Relaxed structures from a DFT study of a Si vacancy near the interface of SiO2 on Si(001) under 1.5% biaxial tension

They can include metastable forms and reference structures, such as a clean host or a free molecule. Learned potentials proposed many of the starting structures, and made any amorphous part.

A periodic cell (H12O138Si265), relaxed in HSE06:
415
Lattice="11.0519 11.0519 0 -11.0519 11.0519 0 0.5807 0.1501 29.684" pbc="T T T"
O -8.189 8.312 0.189
O 2.859 8.31 0.184
O -2.605 2.74 0.293
O -2.599 13.789 0.292
Si 1.703 7.207 0.629
Si 3.985 9.441 0.648
Si 1.705 18.262 0.632
Si -1.742 9.246 0.735
Si -7.067 9.445 0.653
Si -9.731 12.329 0.724
Si 1.319 12.327 0.721
Si -6.577 15.233 0.658
Si 4.466 15.241 0.659
Si -1.746 20.304 0.737
Si -3.456 7.496 0.79
Si -3.689 12.647 0.787
Si 7.355 12.653 0.788
Si -3.456 18.549 0.787
Si -1.484 3.813 0.873
Si -1.48 14.863 0.874
Si 2.886 5.504 1.863
Si -5.376 8.327 1.937
Si 5.676 8.326 1.933
Si 2.885 16.564 1.87
Si -2.605 5.592 1.982
Si 0.098 8.323 1.97
Si -8.193 11.058 1.99
Si 2.861 11.059 1.985
Si -2.602 16.645 1.978
Si 0.096 19.379 1.966
Si -2.617 11.004 2.079
Si 8.427 11.007 2.078
Si -5.291 13.857 2.057
Si 5.752 13.86 2.055
Si 0.061 2.637 2.168
Si 0.067 13.692 2.169
Si 1.52 4.136 3.296
Si -6.749 6.871 3.261
Si 4.305 6.868 3.255
Si -9.581 9.693 3.347
Si 1.475 9.694 3.346
Si -6.76 12.446 3.308
Si 4.29 12.446 3.308
Si 1.521 15.193 3.298
Si -3.978 4.219 3.387
Si -1.185 6.881 3.359
Si -4.093 9.707 3.38
Si 6.956 9.707 3.379
Si -3.971 15.273 3.387
Si -1.184 17.935 3.356
Si -1.263 12.329 3.493
Si 9.782 12.327 3.493
Si -8.154 8.267 4.618
Si 2.903 8.268 4.613
Si -2.634 2.766 4.717
Si -5.411 5.542 4.703
Si 0.174 5.501 4.698
Si -2.644 8.282 4.654
Si -5.428 11.084 4.723
Si 5.623 11.084 4.723
Si -8.149 13.82 4.658
Si -2.627 13.822 4.718
Si 2.902 13.824 4.659
Si -5.405 16.597 4.699
Si 0.173 16.557 4.698
Si -2.643 19.334 4.651
Si 0.145 11.004 4.788
Si 0.139 22.051 4.787
Si -1.223 4.123 6.037
Si -4.017 6.915 6.029
Si 1.549 6.899 6.013
Si -6.807 9.657 6.009
Si 4.25 9.656 6.01
Si -9.527 12.435 6.035
Si 1.53 12.442 6.038
Si -6.777 15.198 6.023
Si -1.22 15.182 6.041
Si 4.268 15.198 6.035
Si -4.01 17.971 6.029
Si 1.543 17.951 6.021
Si -1.275 9.63 6.059
Si -4.028 12.457 6.051
Si 7.023 12.453 6.056
Si -1.277 20.677 6.063
Si 0.141 2.743 7.391
Si -2.628 5.507 7.35
Si 2.909 5.525 7.382
Si -5.411 8.295 7.366
Si 0.136 8.254 7.36
Si 5.65 8.299 7.369
Si -8.17 11.038 7.369
Si 2.889 11.043 7.367
Si 8.407 11.045 7.388
Si -2.643 11.053 7.382
Si -5.401 13.831 7.381
Si 0.146 13.804 7.395
Si 5.645 13.822 7.388
Si -2.623 16.566 7.358
Si 2.897 16.578 7.396
Si 0.13 19.302 7.374
Si 1.528 4.125 8.713
Si -1.241 6.871 8.691
Si 4.291 6.909 8.732
Si -4.041 9.677 8.714
Si 1.5 9.66 8.696
Si 7.019 9.673 8.732
Si -6.785 12.434 8.688
Si -1.252 12.428 8.733
Si 4.273 12.421 8.708
Si 9.798 12.416 8.739
Si -4.001 15.199 8.716
Si 1.519 15.182 8.741
Si 7.043 15.195 8.716
Si -1.243 17.923 8.717
Si 4.272 17.973 8.74
Si 1.493 20.708 8.709
Si 0.135 5.493 10.036
Si -2.64 8.257 10.001
Si -5.427 11.076 10.043
Si -2.644 19.305 10.035
Si 2.885 8.305 10.053
Si 0.133 11.029 10.057
Si 5.629 11.059 10.075
Si -8.133 13.806 10.057
Si -2.636 13.816 10.08
Si 2.918 13.797 10.068
Si 8.399 13.8 10.076
Si 0.124 16.546 10.081
Si -5.367 16.575 10.07
Si 5.669 16.578 10.059
Si 2.87 19.36 10.086
Si 0.128 22.073 10.076
Si -1.283 9.627 11.346
Si -1.251 4.136 11.39
Si -4.012 6.923 11.392
Si 1.53 6.865 11.356
Si 7.055 6.898 11.431
Si 9.772 9.619 11.38
Si -6.817 9.745 11.413
Si 4.262 9.676 11.425
Si -9.506 12.411 11.386
Si -4.064 12.447 11.394
Si 1.54 12.4 11.393
Si 6.987 12.44 11.435
Si -6.742 15.184 11.402
Si -1.259 15.189 11.449
Si 4.308 15.187 11.408
Si 1.507 17.929 11.413
Si -2.707 10.989 12.649
Si 0.148 2.729 12.676
Si -2.651 5.507 12.738
Si 2.972 5.565 12.713
Si 0.087 8.202 12.655
Si 5.625 8.259 12.74
Si -5.407 8.355 12.676
Si 8.342 10.971 12.692
Si 0.172 13.777 12.711
Si 2.949 16.573 12.74
Si 0.068 19.266 12.734
Si -8.159 11.114 12.849
Si 2.904 11.059 12.809
Si -5.382 13.836 12.812
Si 5.641 13.843 12.843
Si -2.645 16.568 12.826
Si 1.564 4.142 13.949
Si -1.271 12.324 13.891
Si 9.763 12.366 13.905
Si 1.473 9.53 13.976
Si 4.329 18.042 14.032
Si 1.457 20.646 14.01
Si -1.311 6.917 14.081
Si 6.978 9.611 14.101
Si -4.088 9.7 14.09
Si 1.58 15.159 14.052
Si 4.469 6.758 14.157
Si -6.766 12.542 14.25
Si 4.259 12.465 14.232
Si -3.999 15.193 14.208
Si 7.059 15.252 14.181
Si -1.27 17.932 14.2
Si 0.018 10.865 15.213
Si 0.101 5.402 15.271
Si 3.003 8.241 15.276
Si 11.042 10.921 15.255
Si -2.507 13.708 15.308
Si 8.506 13.737 15.333
Si -2.707 8.305 15.429
Si 0.226 16.507 15.409
Si 2.868 19.339 15.366
Si 3.12 3.228 15.495
Si -5.233 5.826 15.465
Si 8.273 8.206 15.524
Si 5.664 11.032 15.493
Si -5.371 11.117 15.543
Si 3.074 14.068 15.577
O 4.069 4.518 15.789
O 1.054 11.904 15.939
Si -5.402 16.199 15.896
O 1.05 0.889 15.999
Si 1.423 6.944 16.377
Si -0.772 14.72 16.55
Si -0.8 3.676 16.574
Si 4.116 9.706 16.718
Si -6.944 9.76 16.695
Si -1.53 9.861 16.672
Si 9.469 9.853 16.698
Si 7.374 12.194 16.712
Si 4.252 15.747 16.678
Si 1.816 17.696 16.708
Si -3.591 12.219 16.769
O 2.39 2.819 16.931
Si 0.91 2.125 17.03
Si -4.045 7.208 17.032
Si 0.828 13.076 17.037
O 2.344 13.67 17.04
Si 6.894 7.008 17.098
O -2.549 11.026 17.19
O 8.454 11.055 17.215
O -5.04 15.152 17.17
O 3.042 16.728 17.232
H 3.163 10.6 17.432
H -7.854 10.656 17.462
O 0.927 7.346 17.848
H -1.184 4.134 17.922
H -1.204 15.109 17.906
O 5.087 15.102 17.924
O -1.003 9.095 18.026
O 6.855 13.1 17.97
O 1.062 18.366 17.989
O -0.898 20.191 18.006
Si 5.494 8.565 18.194
Si -5.536 8.659 18.156
O -3.885 13.045 18.154
O 0.485 1.441 18.43
O 0.331 12.317 18.374
Si -4.377 14.561 18.491
Si 6.4 14.501 18.64
O -3.416 4.517 18.657
Si -0.38 7.788 18.735
Si -0.272 18.88 18.738
O -1.409 6.534 18.771
O -1.341 17.658 18.776
Si -2.993 6.083 18.911
O -4.878 9.938 18.973
O 6.092 9.881 19.009
O -3.174 15.559 18.968
Si -2.896 17.178 18.999
O -6.121 7.656 19.325
O 4.825 7.613 19.36
O -5.445 14.428 19.695
Si 0.085 1.301 19.983
Si 0.084 12.294 19.963
O 5.948 14.185 20.141
O 0.171 8.243 20.178
O 9.529 12.222 20.246
O 0.187 19.376 20.208
O -6.141 11.926 20.331
O -1.504 12.233 20.328
Si -5.235 10.594 20.417
O -3.273 6.351 20.497
Si 5.807 10.505 20.482
O 0.725 10.9 20.524
O -10.313 10.969 20.544
O 4.852 11.809 20.527
O 0.764 13.636 20.522
O -3.176 17.589 20.563
O 0.633 2.643 20.667
Si -6.25 13.496 20.735
O -7.797 13.927 20.717
O 3.366 13.945 20.775
Si -6.357 7.863 20.919
Si 4.676 7.789 20.966
Si 4.847 13.365 20.986
Si 0.058 9.554 21.137
O -3.839 11.023 21.093
O 7.231 10.974 21.057
O 1.788 16.045 21.117
O 1.736 5.008 21.157
O -6.054 9.437 21.236
O 3.182 18.428 21.235
Si 0.089 20.67 21.173
O 3.15 7.371 21.311
O 5.055 9.331 21.329
Si 1.918 14.419 21.335
Si 1.87 3.383 21.385
O -1.525 9.826 21.354
Si -2.281 11.259 21.377
Si 8.767 11.302 21.361
O 9.57 9.903 21.454
O 5.653 6.824 21.811
O -5.374 6.953 21.819
Si -3.942 6.225 21.974
Si 2.459 17.212 22.027
Si -3.892 17.32 21.989
Si 2.421 6.15 22.085
O -5.613 13.718 22.208
O -4.069 4.672 22.442
O -3.91 15.746 22.399
O 0.781 9.239 22.535
O 5.343 13.571 22.513
O 0.829 20.34 22.564
O -2.132 11.911 22.836
O 8.835 12.07 22.771
O 1.723 2.938 22.923
O 3.563 5.335 22.878
O 1.673 13.975 22.862
O 3.6 16.424 22.862
O 1.373 6.762 23.145
O -3.123 7.024 23.122
O 1.4 17.834 23.073
Si -4.714 14.596 23.221
O -3.19 18.143 23.194
Si 6.277 14.583 23.366
H 2.169 3.413 23.627
H 2.07 14.463 23.588
Si 0.704 8.124 23.7
Si 0.725 19.174 23.677
O -3.75 13.585 24.038
O -0.808 18.846 23.998
O -0.821 7.813 24.056
Si -2.834 12.264 24.233
Si 8.23 12.313 24.238
O 7.321 13.659 24.189
O -5.648 15.334 24.323
Si 4.06 5.163 24.391
O 5.353 15.369 24.437
Si 4.003 16.242 24.402
Si -2.282 7.322 24.473
Si -2.262 18.406 24.492
O -3.723 10.971 24.704
O 7.373 10.989 24.685
O 4.296 6.616 25.041
O 1.447 8.668 25.011
O 2.759 15.406 25.04
O 1.443 19.657 25.028
O 2.844 4.334 25.087
O 4.211 17.688 25.073
O 9.496 12.589 25.211
O -2.161 5.929 25.305
O -1.62 12.601 25.25
O -2.139 17.009 25.321
O -2.925 8.517 25.379
O 8.199 8.565 25.416
O -5.443 8.904 25.476
O 5.663 8.902 25.461
H -8.146 10.621 25.491
H 2.937 10.654 25.516
Si -4.021 9.687 25.664
Si 7.07 9.713 25.66
O 0.831 2.759 25.885
O 0.809 13.796 25.876
Si 4.74 7.733 26.13
Si -8.81 9.481 26.131
Si 2.266 9.502 26.128
Si -6.352 7.733 26.16
Si -0.669 2.282 26.335
Si 2.111 3.634 26.349
Si -0.691 13.332 26.347
Si 2.079 14.694 26.326
O -1.465 3.662 26.708
Si -1.891 5.237 26.745
O 3.411 8.473 26.707
O -1.459 14.728 26.721
O -7.666 8.48 26.758
Si -1.889 16.302 26.756
O -7.824 13.744 27.036
O 3.224 13.778 27.003
O 7.022 10.37 27.148
O -5.605 15.236 27.129
O 5.464 15.233 27.149
O -4.031 10.331 27.161
O 1.2 21.118 27.237
O 1.672 4.818 27.343
O -5.491 6.877 27.253
O 5.571 6.883 27.251
O 1.23 10.071 27.251
O 1.645 15.874 27.325
O -0.446 1.158 27.499
O -0.674 6.072 27.45
O -0.447 12.201 27.501
O -5.592 12.519 27.481
O 5.425 12.523 27.497
O -0.688 17.139 27.483
O -3.276 5.378 27.567
O -3.285 16.422 27.561
Si -6.37 13.92 27.718
Si 4.664 13.934 27.72
Si -4.872 16.532 27.809
Si 6.186 16.534 27.818
Si 0.229 10.9 28.229
Si 11.276 10.907 28.225
Si -4.802 11.295 28.213
Si 6.238 11.306 28.213
Si 0.622 5.576 28.299
Si 0.619 16.631 28.306
O -0.88 9.878 28.847
O 10.164 9.895 28.854
O 1.443 6.775 29.012
H -3.163 7.39 29.044
O -5.85 10.362 29.03
O 5.206 10.351 29.023
O 1.454 17.823 29.014
H -3.163 18.443 29.041
O -3.72 12.004 29.178
O 7.316 12.017 29.18
O -6.554 14.244 29.293
O 4.461 14.268 29.292
H 2.494 2.357 29.446
O 0.053 4.504 29.353
H 2.48 13.392 29.422
O 0.066 15.55 29.36
O -5.145 16.449 29.41
O 5.912 16.454 29.42
O -10.015 11.402 29.527
O 1.02 11.395 29.544

A periodic cell (H12O138Si265, charge -1, net moment 1 μB), relaxed in HSE06:
415
Lattice="11.0519 11.0519 0 -11.0519 11.0519 0 0.5807 0.1501 29.684" pbc="T T T"
O -8.185 8.299 0.195
O 2.862 8.299 0.181
O -2.601 2.728 0.294
O -2.593 13.778 0.293
Si 1.704 7.199 0.632
Si 3.986 9.43 0.649
Si 1.709 18.25 0.641
Si -1.739 9.24 0.732
Si -7.064 9.434 0.661
Si -9.732 12.321 0.733
Si 1.322 12.314 0.724
Si -6.583 15.23 0.655
Si 4.467 15.238 0.666
Si -1.748 20.293 0.738
Si -3.453 7.487 0.792
Si -3.688 12.642 0.791
Si 7.356 12.643 0.789
Si -3.454 18.536 0.788
Si -1.482 3.803 0.873
Si -1.472 14.85 0.875
Si 2.885 5.496 1.868
Si -5.372 8.312 1.944
Si 5.677 8.312 1.934
Si 2.887 16.552 1.881
Si -2.602 5.58 1.982
Si 0.099 8.314 1.97
Si -8.193 11.046 1.995
Si 2.863 11.043 1.987
Si -2.598 16.632 1.978
Si 0.095 19.368 1.968
Si -2.617 10.994 2.08
Si 8.426 10.995 2.079
Si 5.754 13.848 2.055
Si -5.294 13.851 2.054
Si 0.064 2.633 2.173
Si 0.07 13.676 2.173
Si 1.524 4.126 3.302
Si -6.744 6.852 3.271
Si 4.308 6.855 3.258
Si 1.479 9.678 3.349
Si -6.758 12.434 3.309
Si 4.295 12.429 3.308
Si 1.526 15.174 3.306
Si -3.971 4.201 3.387
Si -1.18 6.867 3.359
Si -9.581 9.678 3.351
Si -4.087 9.692 3.385
Si 6.958 9.691 3.381
Si -3.968 15.26 3.386
Si -1.182 17.921 3.359
Si -1.26 12.313 3.497
Si 9.786 12.313 3.491
Si 2.906 8.251 4.618
Si 2.898 19.303 4.62
Si -2.631 2.747 4.72
Si 0.176 5.488 4.703
Si -2.637 8.262 4.658
Si -5.425 11.07 4.725
Si 5.624 11.066 4.726
Si -8.147 13.806 4.662
Si -2.626 13.805 4.719
Si 2.908 13.8 4.663
Si 0.174 16.539 4.7
Si -5.403 16.582 4.702
Si 5.648 16.565 4.707
Si -2.643 19.318 4.655
Si 0.15 10.984 4.791
Si 0.137 22.036 4.79
Si -1.219 4.104 6.038
Si -4.009 6.889 6.027
Si 1.554 6.88 6.02
Si -6.805 9.64 6.008
Si 4.254 9.636 6.016
Si -9.527 12.419 6.036
Si 1.538 12.417 6.043
Si -6.773 15.182 6.028
Si -1.217 15.163 6.043
Si 4.28 15.162 6.041
Si 1.546 17.932 6.022
Si -4.009 17.953 6.035
Si -1.265 9.607 6.065
Si -4.024 12.439 6.054
Si 7.027 12.429 6.059
Si -1.278 20.66 6.068
Si 0.141 2.725 7.396
Si -2.623 5.483 7.355
Si 2.911 5.506 7.391
Si 0.146 8.231 7.373
Si -5.406 8.269 7.355
Si 5.649 8.277 7.379
Si -8.17 11.02 7.367
Si -2.635 11.03 7.38
Si 2.894 11.014 7.379
Si 8.403 11.022 7.399
Si -5.397 13.812 7.385
Si 0.153 13.782 7.392
Si 5.652 13.78 7.406
Si -2.623 16.546 7.361
Si 2.91 16.554 7.385
Si 0.126 19.281 7.375
Si 1.529 4.105 8.721
Si -1.234 6.843 8.698
Si 4.294 6.886 8.745
Si -4.035 9.646 8.699
Si 1.513 9.631 8.717
Si 7.018 9.644 8.749
Si -6.786 12.412 8.686
Si -1.242 12.404 8.73
Si 4.283 12.368 8.736
Si 9.795 12.399 8.743
Si -3.998 15.178 8.723
Si 1.537 15.162 8.724
Si 7.048 15.169 8.72
Si -1.245 17.901 8.723
Si 4.284 17.945 8.732
Si 1.493 20.686 8.703
Si -2.635 8.234 9.997
Si -5.42 11.042 10.019
Si 0.137 5.468 10.054
Si 2.891 8.265 10.086
Si 0.143 11.008 10.062
Si 5.623 10.988 10.13
Si -8.131 13.785 10.061
Si -2.624 13.79 10.073
Si 2.934 13.78 10.058
Si 8.399 13.781 10.09
Si 0.141 16.519 10.06
Si -5.368 16.551 10.08
Si 5.683 16.558 10.063
Si -2.656 19.27 10.053
Si 2.876 19.33 10.067
Si 0.125 22.049 10.069
Si -1.275 9.597 11.341
Si -1.251 4.117 11.413
Si 1.522 6.839 11.391
Si -3.989 6.892 11.399
Si -6.809 9.708 11.385
Si -9.514 12.385 11.376
Si -4.068 12.415 11.363
Si 1.569 12.383 11.379
Si 6.982 12.416 11.442
Si -6.73 15.15 11.412
Si -1.234 15.17 11.427
Si 4.319 15.168 11.408
Si 1.515 17.904 11.396
Si -1.281 20.643 11.376
Si 4.267 9.579 11.52
Si -3.981 17.887 11.464
Si -2.701 10.972 12.618
Si 0.144 2.694 12.684
Si 2.937 5.485 12.735
Si 0.079 8.192 12.681
Si -5.397 8.327 12.657
Si 8.334 10.94 12.685
Si 0.195 13.76 12.683
Si 2.954 16.556 12.734
Si 0.07 19.23 12.72
Si -2.613 5.517 12.779
Si 2.898 11.044 12.819
Si -8.16 11.068 12.808
Si -5.326 13.83 12.791
Si -2.655 16.462 12.83
Si 5.638 8.113 12.866
Si 5.651 13.834 12.854
Si -1.28 12.338 13.845
Si 9.752 12.334 13.902
Si 1.531 4.091 13.997
Si 1.434 9.573 13.976
Si 1.581 15.147 14.046
Si 4.34 18.021 14.024
Si 1.461 20.612 13.991
Si 6.97 9.602 14.114
Si -4.077 9.677 14.057
Si -1.259 6.896 14.159
Si -6.761 12.507 14.158
Si 4.264 12.457 14.235
Si 7.084 15.239 14.188
Si -1.264 17.872 14.162
Si 4.279 6.714 14.3
Si -4.128 15.275 14.253
Si -0.03 10.906 15.2
Si 11.065 10.91 15.238
Si -2.545 13.761 15.173
Si 2.833 8.291 15.322
Si 8.545 13.735 15.344
Si 0.215 5.464 15.372
Si -2.698 8.336 15.443
Si 0.228 16.492 15.418
Si 2.879 19.321 15.354
Si 3.138 3.121 15.459
Si -5.22 5.815 15.464
Si 8.367 8.256 15.465
Si 5.68 11.041 15.507
Si -5.378 11.101 15.468
Si 3.071 14.064 15.576
O 1.028 11.929 15.925
O 1.075 0.877 15.962
Si 4.319 5.057 16.169
Si -0.835 14.708 16.508
Si -0.744 3.689 16.563
Si -3.647 12.311 16.631
Si 1.79 6.683 16.657
Si 4.077 9.735 16.676
Si -6.936 9.763 16.664
Si -1.578 9.948 16.693
Si 9.521 9.874 16.695
Si 7.406 12.201 16.721
Si 4.267 15.734 16.679
Si 1.832 17.683 16.709
O 2.442 2.715 16.939
Si 0.93 2.097 17.016
Si -4.045 7.221 17.024
Si 0.794 13.101 17.017
O 2.312 13.695 17.032
O 3.087 5.754 17.075
O 8.48 11.049 17.223
O -2.606 11.145 17.212
O 3.06 16.719 17.235
Si 7.13 7.447 17.276
O -5.595 15.664 17.279
H -7.852 10.665 17.418
H 3.179 10.684 17.392
O -4.213 13.347 17.789
H -1.171 4.069 17.927
H -1.305 15.092 17.856
O 5.101 15.092 17.929
O 1.005 7.266 17.968
O -0.956 9.126 17.98
O 6.893 13.111 17.983
O 1.1 18.361 18.003
O -0.875 20.166 17.995
Si -5.535 8.677 18.142
Si 5.478 8.751 18.224
Si -4.68 14.814 18.321
O 0.466 1.389 18.401
O 0.313 12.352 18.369
Si 6.421 14.509 18.649
O -3.409 4.541 18.677
O -1.409 6.581 18.749
Si -0.328 7.806 18.697
O -3.388 15.731 18.728
Si -0.239 18.87 18.743
O -1.284 17.62 18.806
Si -2.977 6.114 18.898
O -4.882 9.965 18.955
O 5.959 10.098 19.048
Si -2.88 17.269 18.995
O -6.124 7.693 19.329
O 4.906 7.718 19.375
O -5.543 14.518 19.655
Si 0.064 1.319 19.956
Si 0.069 12.351 19.954
O 0.144 8.301 20.168
O 9.509 12.254 20.244
O 5.959 14.183 20.151
O 0.192 19.397 20.213
O -6.148 11.977 20.27
O -1.521 12.305 20.323
Si -5.246 10.642 20.384
O -3.265 6.395 20.488
O 0.7 10.963 20.536
O 0.755 13.699 20.502
O 0.613 2.685 20.597
Si 5.751 10.601 20.567
O -10.34 11.001 20.56
O -3.116 17.537 20.592
O 4.769 11.872 20.686
Si -6.274 13.538 20.703
O -7.829 13.926 20.769
O 3.358 14.061 20.765
Si -6.346 7.913 20.92
Si 4.715 7.837 20.976
Si 4.819 13.452 21.023
O 1.734 5.051 21.117
Si 0.027 9.603 21.118
O -3.858 11.098 21.062
O 7.198 11.057 21.104
O 1.763 16.118 21.129
O -6.056 9.493 21.226
Si 0.06 20.696 21.168
O 3.188 7.399 21.291
O -1.557 9.883 21.33
Si 1.897 14.489 21.322
O 3.196 18.478 21.257
Si 1.823 3.425 21.359
O 5.074 9.371 21.397
O 9.532 9.922 21.421
Si -2.301 11.319 21.358
Si 8.751 11.338 21.362
O 5.689 6.852 21.805
O -5.356 7.012 21.826
Si 2.426 6.186 22.044
Si -3.923 6.277 21.964
Si -3.868 17.326 22.005
Si 2.464 17.264 22.041
O -5.583 13.735 22.157
O -4.045 4.725 22.443
O -3.904 15.761 22.44
O 0.735 9.29 22.528
O 5.296 13.693 22.549
O 0.783 20.38 22.572
O -2.154 11.951 22.827
O 8.859 12.083 22.786
O 1.652 14.027 22.845
O 1.594 3.015 22.899
O 3.547 5.356 22.858
O 3.6 16.459 22.87
O 1.378 6.812 23.097
O -3.096 7.067 23.117
O 1.418 17.889 23.097
Si -4.729 14.598 23.217
O -3.163 18.16 23.202
Si 6.29 14.656 23.38
H 2.058 3.471 23.605
H 2.08 14.489 23.57
Si 0.708 8.162 23.678
Si 0.728 19.222 23.692
O -0.79 18.864 24.048
O -0.797 7.825 24.091
O -3.782 13.588 24.056
Si -2.848 12.277 24.234
Si 8.221 12.334 24.237
O 7.32 13.687 24.174
O -5.694 15.313 24.307
Si 4.032 5.168 24.37
Si 4.006 16.278 24.41
Si -2.267 7.341 24.478
O 5.395 15.467 24.461
Si -2.253 18.424 24.51
O -3.722 10.975 24.704
O 7.354 11.011 24.68
O 4.293 6.613 25.032
O 1.483 8.704 24.974
O 2.784 15.4 25.038
O 1.464 19.729 25.025
O 2.807 4.352 25.069
O 4.165 17.724 25.093
O -1.629 12.613 25.247
O 9.473 12.599 25.231
O -2.162 5.941 25.306
O -2.142 17.025 25.339
O -2.918 8.529 25.39
O 8.197 8.587 25.419
O -5.44 8.909 25.482
O 5.66 8.903 25.45
H -8.123 10.677 25.538
H 2.965 10.675 25.546
Si -4.018 9.694 25.668
Si 7.06 9.728 25.652
O 0.819 2.757 25.889
O 0.811 13.799 25.864
Si 4.74 7.73 26.12
Si 2.28 9.513 26.122
Si -6.362 7.754 26.175
Si -8.798 9.528 26.15
Si -0.683 2.291 26.347
Si 2.099 3.641 26.338
Si -0.688 13.336 26.34
Si 2.082 14.695 26.317
O -1.472 3.676 26.714
Si -1.898 5.25 26.747
O 3.413 8.47 26.701
O -1.451 14.734 26.722
O -7.663 8.52 26.78
Si -1.888 16.306 26.767
O -7.825 13.756 27.015
O 3.216 13.778 27.01
O 7.01 10.378 27.142
O -5.6 15.231 27.123
O 5.576 6.879 27.238
O 1.226 10.064 27.238
O -4.033 10.339 27.163
O 5.454 15.233 27.155
O 1.661 4.821 27.337
O -5.506 6.881 27.259
O 1.639 15.879 27.307
O 1.199 21.146 27.251
O -0.46 1.17 27.514
O -0.683 6.08 27.461
O -0.442 12.198 27.489
O -5.607 12.514 27.489
O 5.416 12.524 27.504
O -0.691 17.14 27.502
O -3.288 5.389 27.562
O -3.285 16.414 27.571
Si -6.377 13.922 27.712
Si 4.656 13.935 27.727
Si -4.874 16.529 27.807
Si 6.175 16.538 27.821
Si 0.231 10.896 28.221
Si 11.261 10.917 28.239
Si -4.807 11.294 28.22
Si 6.232 11.306 28.216
Si 0.616 5.575 28.302
Si 0.622 16.623 28.311
O -0.879 9.876 28.843
O 10.154 9.89 28.853
O 1.442 6.768 29.015
H -3.163 7.382 29.046
O 5.205 10.345 29.024
O -5.845 10.354 29.039
O 1.464 17.808 29.02
H -3.162 18.433 29.041
O -3.723 12.007 29.178
O 7.316 12.013 29.177
O 0.052 4.494 29.349
O -6.57 14.251 29.285
O 4.455 14.268 29.299
H 2.494 2.332 29.437
H 2.487 13.383 29.431
O 0.077 15.532 29.358
O -5.156 16.45 29.406
O 5.908 16.453 29.423
O 1.027 11.39 29.532
O -10.043 11.402 29.551
